Relaxed structures: R-3m RbHoO2(0001) on Pnma SrIn2O4(100)

4 cells of RbHoO2(0001) on 1 of SrIn2O4(100), with [11-20] along [010]; the film is strained by −3.5% and −5.0% in the plane and +2.1% along its normal. The learned potential PET-MAD placed the film on the substrate, for up to three pairs of terminations. DFT then relaxed up to 6 Å on each side of the interface, with the rest of the substrate held and the rest of the film rigid, and the same atoms of each slab alone.

The interface (12 Ho, 16 In, 56 O, 12 Rb and 8 Sr atoms), relaxed in r2SCAN+rVV10:
104
Lattice="3.2748 0 0 0 11.516 0 0 0 53.76" pbc="T T F"
Sr 2.46 1.847 7.091
O 0.821 3.568 7.345
O 0.82 0.067 7.811
In 2.456 4.506 8.523
O 2.457 6.579 8.501
In 2.457 10.255 8.567
O 0.819 9.106 9.137
O 2.457 2.383 9.481
In 0.82 7.008 9.769
O 0.82 4.81 10.039
In 0.819 1.22 10.158
O 2.456 11.284 10.458
O 2.457 7.667 11.279
Sr 2.457 4.055 11.749
Sr 0.819 9.642 11.696
O 0.819 1.923 12.169
O 0.819 5.517 12.981
In 2.456 6.982 13.377
O 2.456 10.655 13.381
In 2.456 1.281 13.488
O 0.819 8.261 13.955
O 2.456 3.255 14.395
In 0.819 10.235 14.862
O 0.819 0.861 14.969
In 0.819 4.534 14.973
O 2.456 5.999 15.369
O 2.456 9.591 16.208
Sr 0.819 7.515 16.575
Sr 2.456 1.757 16.689
O 0.819 3.833 17.057
O 0.819 0.241 17.896
O 2.456 6.619 18.295
In 2.456 10.292 18.291
In 2.456 4.477 18.402
O 0.819 9.013 18.869
O 2.456 2.503 19.31
In 0.819 7.039 19.777
In 0.819 1.224 19.888
O 0.819 4.897 19.883
O 2.456 11.275 20.283
O 2.456 7.678 21.076
Sr 0.819 9.791 21.466
Sr 2.456 3.905 21.572
O 0.819 1.923 22.046
O 0.819 5.548 22.739
In 2.456 7.034 23.154
O 2.457 10.627 23.185
In 2.457 1.254 23.542
O 0.819 8.224 23.593
O 2.457 3.351 24.277
In 0.819 4.665 24.62
In 0.82 10.088 24.628
O 0.82 0.741 24.889
O 2.456 5.936 25.37
O 2.458 9.325 25.886
Sr 0.821 7.721 26.9
Rb 2.462 0.138 27.208
Rb 2.46 3.517 27.301
O 2.462 7.474 28.887
O 0.824 4.527 29.218
O 0.825 10.427 29.151
O 2.462 1.76 29.321
Ho 0.825 6.502 30.231
Ho 2.462 9.402 30.236
Ho 0.825 0.752 30.419
Ho 2.462 3.637 30.484
O 0.825 8.395 31.401
O 2.462 5.636 31.477
O 2.462 11.243 31.557
O 0.825 2.679 31.655
Rb 2.463 1.699 33.655
Rb 0.825 4.578 33.655
Rb 2.463 7.457 33.655
Rb 0.825 10.336 33.655
O 0.824 0.745 35.769
O 2.462 3.624 35.769
O 0.824 6.503 35.769
O 2.462 9.382 35.769
Ho 0.824 2.659 36.961
Ho 2.462 5.538 36.961
Ho 0.824 8.417 36.961
Ho 2.462 11.296 36.961
O 2.462 1.695 38.152
O 0.825 4.574 38.152
O 2.462 7.453 38.152
O 0.825 10.332 38.152
Rb 0.825 0.74 40.266
Rb 2.463 3.619 40.266
Rb 0.825 6.498 40.266
Rb 2.463 9.377 40.266
O 2.459 5.559 42.327
O 2.459 11.317 42.327
O 0.822 2.614 42.375
O 0.822 8.371 42.375
Ho 0.824 4.553 43.505
Ho 0.824 10.311 43.505
Ho 2.461 1.692 43.652
Ho 2.461 7.45 43.652
O 2.461 3.645 44.706
O 2.461 9.403 44.706
O 0.823 0.653 44.794
O 0.823 6.411 44.794
Rb 2.461 5.381 46.661
Rb 2.461 11.139 46.661

The strained slab of R-3m RbHoO2(0001) alone (12 Ho, 24 O and 12 Rb atoms), relaxed in r2SCAN+rVV10:
48
Lattice="3.2748 0 0 0 11.516 0 0 0 33.6" pbc="T T F"
Rb 2.465 5.708 7.183
Rb 2.465 11.466 7.183
O 0.826 4.677 8.969
O 0.826 10.435 8.969
O 2.463 1.673 9.071
O 2.463 7.431 9.071
Ho 2.463 3.626 10.116
Ho 2.463 9.383 10.116
Ho 0.825 0.769 10.278
Ho 0.825 6.527 10.278
O 0.825 2.713 11.36
O 2.463 5.514 11.413
O 0.825 8.471 11.36
O 2.463 11.272 11.413
Rb 2.465 1.702 13.497
Rb 0.827 4.581 13.497
Rb 2.465 7.46 13.497
Rb 0.827 10.339 13.497
O 0.826 0.748 15.611
O 2.464 3.627 15.611
O 0.826 6.506 15.611
O 2.464 9.385 15.611
Ho 0.827 2.662 16.803
Ho 2.464 5.541 16.803
Ho 0.827 8.42 16.803
Ho 2.464 11.299 16.803
O 2.464 1.697 17.994
O 0.827 4.576 17.994
O 2.464 7.455 17.994
O 0.827 10.334 17.994
Rb 0.827 0.742 20.108
Rb 2.465 3.621 20.108
Rb 0.827 6.5 20.108
Rb 2.465 9.379 20.108
O 0.824 2.616 22.217
O 2.461 5.562 22.169
O 0.824 8.374 22.217
O 2.461 11.32 22.169
Ho 0.826 4.556 23.346
Ho 0.826 10.314 23.346
Ho 2.463 1.695 23.494
Ho 2.463 7.453 23.494
O 2.463 3.648 24.549
O 2.463 9.406 24.549
O 0.826 0.656 24.636
O 0.826 6.414 24.636
Rb 2.463 5.384 26.503
Rb 2.463 11.142 26.503

The interface (12 Ho, 16 In, 56 O, 12 Rb and 8 Sr atoms), relaxed in r2SCAN+rVV10:
104
Lattice="3.2748 0 0 0 11.516 0 0 0 53.76" pbc="T T F"
O 2.456 7.837 6.8
Sr 0.819 9.394 7.006
Sr 2.459 3.89 7.297
O 0.819 2.052 7.532
O 0.818 5.404 8.261
O 2.456 10.637 8.585
In 2.455 6.967 8.661
In 2.456 1.247 8.782
O 0.818 8.213 9.389
O 2.456 3.24 9.758
In 0.819 10.217 10.146
O 0.819 0.823 10.268
In 0.818 4.53 10.304
O 2.456 5.982 10.645
O 2.456 9.622 11.516
Sr 0.819 7.515 11.877
Sr 2.456 1.757 11.991
O 0.819 3.833 12.359
O 0.819 0.241 13.198
O 2.456 6.619 13.598
In 2.456 10.292 13.593
In 2.456 4.477 13.704
O 0.819 9.013 14.171
O 2.456 2.503 14.612
In 0.819 7.039 15.079
In 0.819 1.224 15.19
O 0.819 4.897 15.185
O 2.456 11.275 15.585
O 2.456 7.683 16.424
Sr 0.819 9.759 16.792
Sr 2.456 4.001 16.906
O 0.819 1.925 17.273
O 0.819 5.517 18.112
In 2.456 6.982 18.508
O 2.456 10.655 18.512
In 2.456 1.281 18.619
O 0.819 8.261 19.086
O 2.456 3.255 19.526
In 0.819 10.235 19.993
O 0.819 0.861 20.1
In 0.819 4.534 20.104
O 2.459 5.999 20.472
O 2.455 9.58 21.334
Sr 0.829 7.521 21.629
Sr 2.45 1.785 21.797
O 0.833 3.843 22.218
O 0.804 0.189 22.954
O 2.487 6.636 23.369
In 2.446 10.277 23.456
In 2.496 4.443 23.662
O 0.816 8.984 23.958
O 2.454 2.452 24.43
In 0.854 7.051 24.744
In 0.8 1.152 24.886
O 0.877 4.993 25.009
O 2.415 11.393 25.384
Rb 3.092 4.125 27.442
Rb 0.213 9.898 27.451
O 0.041 0.085 29.54
O 1.639 3.068 29.462
O 0.03 5.842 29.532
O 1.702 8.832 29.468
Ho 0.016 2.039 30.547
Ho 0.052 7.796 30.545
Ho 1.663 4.927 30.687
Ho 1.681 10.685 30.694
O 1.657 1.112 31.826
O 1.686 6.868 31.822
O 0.026 3.93 31.87
O 0.044 9.687 31.874
Rb 0.035 0.108 33.934
Rb 1.673 2.987 33.934
Rb 0.035 5.866 33.934
Rb 1.673 8.745 33.934
O 0.034 2.033 36.049
O 1.672 4.912 36.049
O 0.034 7.791 36.049
O 1.672 10.67 36.049
Ho 1.672 1.068 37.24
Ho 0.035 3.947 37.24
Ho 1.672 6.826 37.24
Ho 0.035 9.705 37.24
O 0.035 0.104 38.432
O 1.672 2.983 38.432
O 0.035 5.862 38.432
O 1.672 8.741 38.432
Rb 0.035 2.027 40.545
Rb 1.673 4.907 40.545
Rb 0.035 7.786 40.545
Rb 1.673 10.665 40.545
O 0.032 3.968 42.606
O 0.032 9.726 42.606
O 1.669 1.023 42.654
O 1.669 6.781 42.654
Ho 1.671 2.962 43.784
Ho 1.671 8.72 43.784
Ho 0.034 0.101 43.931
Ho 0.034 5.859 43.931
O 0.034 2.054 44.986
O 0.034 7.812 44.986
O 1.671 4.82 45.074
O 1.671 10.578 45.074
Rb 0.034 3.791 46.94
Rb 0.034 9.549 46.94

The interface (12 Ho, 16 In, 56 O, 12 Rb and 8 Sr atoms), relaxed in r2SCAN+rVV10:
104
Lattice="3.2748 0 0 0 11.516 0 0 0 53.76" pbc="T T F"
O 0.819 0.139 7.111
O 2.46 6.462 7.449
In 2.456 10.403 7.566
In 2.457 4.5 7.874
O 0.818 9.115 8.13
O 2.458 2.586 8.507
In 0.822 7.116 8.777
In 0.819 1.242 8.989
O 0.82 4.905 9.187
O 2.456 11.381 9.536
O 2.458 7.653 10.255
Sr 0.818 9.754 10.669
Sr 2.456 3.985 10.914
O 0.819 1.95 11.14
O 0.818 5.511 12.025
In 2.456 6.982 12.372
O 2.456 10.655 12.376
In 2.456 1.281 12.483
O 0.819 8.261 12.95
O 2.456 3.255 13.39
In 0.819 10.235 13.858
O 0.819 0.861 13.964
In 0.819 4.534 13.969
O 2.456 5.999 14.364
O 2.456 9.591 15.203
Sr 0.819 7.515 15.57
Sr 2.456 1.757 15.685
O 0.819 3.833 16.052
O 0.819 0.241 16.891
O 2.456 6.619 17.291
In 2.456 10.292 17.287
In 2.456 4.477 17.398
O 0.819 9.013 17.865
O 2.456 2.503 18.305
In 0.819 7.039 18.772
In 0.819 1.224 18.883
O 0.819 4.897 18.879
O 2.456 11.275 19.279
O 2.456 7.683 20.118
Sr 0.82 9.78 20.469
Sr 2.457 3.976 20.591
O 0.82 1.88 20.991
O 0.821 5.536 21.822
In 2.458 6.994 22.174
O 2.458 10.711 22.208
In 2.458 1.306 22.383
O 0.82 8.274 22.716
O 2.459 3.299 23.086
In 0.821 10.252 23.654
In 0.821 4.541 23.765
O 0.821 0.853 23.98
O 2.458 6.106 24.247
O 2.458 9.435 24.901
Sr 0.821 7.632 25.233
Sr 2.461 2.1 25.606
O 0.824 3.685 25.625
Rb 2.464 5.148 27.294
Rb 2.467 10.752 27.316
O 0.83 0.364 29.069
O 2.467 3.325 29.157
O 0.829 6.159 29.159
O 2.467 9.078 29.182
Ho 2.468 1.399 30.233
Ho 2.467 7.151 30.287
Ho 0.83 4.252 30.362
Ho 0.83 10.012 30.391
O 0.83 2.314 31.473
O 2.467 5.239 31.535
O 0.83 8.104 31.523
O 2.468 11.018 31.517
Rb 0.83 0.443 33.614
Rb 2.468 3.321 33.614
Rb 0.83 6.201 33.614
Rb 2.468 9.079 33.614
O 2.467 1.396 35.729
O 0.829 4.275 35.729
O 2.467 7.154 35.729
O 0.829 10.033 35.729
Ho 0.83 2.362 36.92
Ho 2.467 5.241 36.92
Ho 0.83 8.12 36.92
Ho 2.467 10.999 36.92
O 0.83 0.447 38.112
O 2.467 3.326 38.112
O 0.83 6.205 38.112
O 2.467 9.084 38.112
Rb 2.468 1.402 40.225
Rb 0.83 4.281 40.225
Rb 2.468 7.16 40.225
Rb 0.83 10.039 40.225
O 0.827 2.407 42.334
O 2.464 5.219 42.287
O 0.827 8.165 42.334
O 2.464 10.977 42.287
Ho 0.829 0.467 43.464
Ho 0.829 6.225 43.464
Ho 2.466 3.328 43.612
Ho 2.466 9.086 43.612
O 2.466 1.376 44.666
O 2.466 7.134 44.666
O 0.828 4.368 44.754
O 0.828 10.126 44.754
Rb 2.466 5.397 46.621
Rb 2.466 11.155 46.621

The slab of Pnma SrIn2O4(100) alone (16 In, 32 O and 8 Sr atoms), relaxed in r2SCAN+rVV10:
56
Lattice="3.2748 0 0 0 11.516 0 0 0 32" pbc="T T F"
O 0.819 0.139 6.714
O 2.46 6.462 7.053
In 2.456 10.403 7.17
In 2.457 4.5 7.477
O 0.818 9.115 7.733
O 2.458 2.586 8.11
In 0.822 7.116 8.381
In 0.819 1.242 8.592
O 0.82 4.905 8.791
O 2.456 11.381 9.14
O 2.458 7.653 9.858
Sr 0.818 9.754 10.272
Sr 2.456 3.985 10.517
O 0.819 1.95 10.743
O 0.818 5.511 11.628
In 2.456 6.982 11.976
O 2.456 10.655 11.98
In 2.456 1.281 12.087
O 0.819 8.261 12.554
O 2.456 3.255 12.994
In 0.819 10.235 13.461
O 0.819 0.861 13.568
In 0.819 4.534 13.572
O 2.456 5.999 13.968
O 2.456 9.591 14.807
Sr 0.819 7.515 15.174
Sr 2.456 1.757 15.288
O 0.819 3.833 15.656
O 0.819 0.241 16.495
O 2.456 6.619 16.895
In 2.456 10.292 16.89
In 2.456 4.477 17.001
O 0.819 9.013 17.468
O 2.456 2.503 17.909
In 0.819 7.039 18.376
In 0.819 1.224 18.487
O 0.819 4.897 18.482
O 2.456 11.275 18.882
O 2.456 7.683 19.721
Sr 0.818 9.777 20.092
Sr 2.456 3.986 20.207
O 0.819 1.892 20.575
O 0.818 5.525 21.437
In 2.456 6.982 21.768
O 2.456 10.691 21.822
In 2.456 1.293 21.939
O 0.818 8.272 22.334
O 2.456 3.291 22.71
In 0.819 10.263 23.302
In 0.818 4.548 23.426
O 0.819 0.873 23.499
O 2.456 6.101 23.825
O 2.456 9.465 24.562
Sr 0.818 7.613 24.768
Sr 2.456 2.118 25.052
O 0.819 3.681 25.293
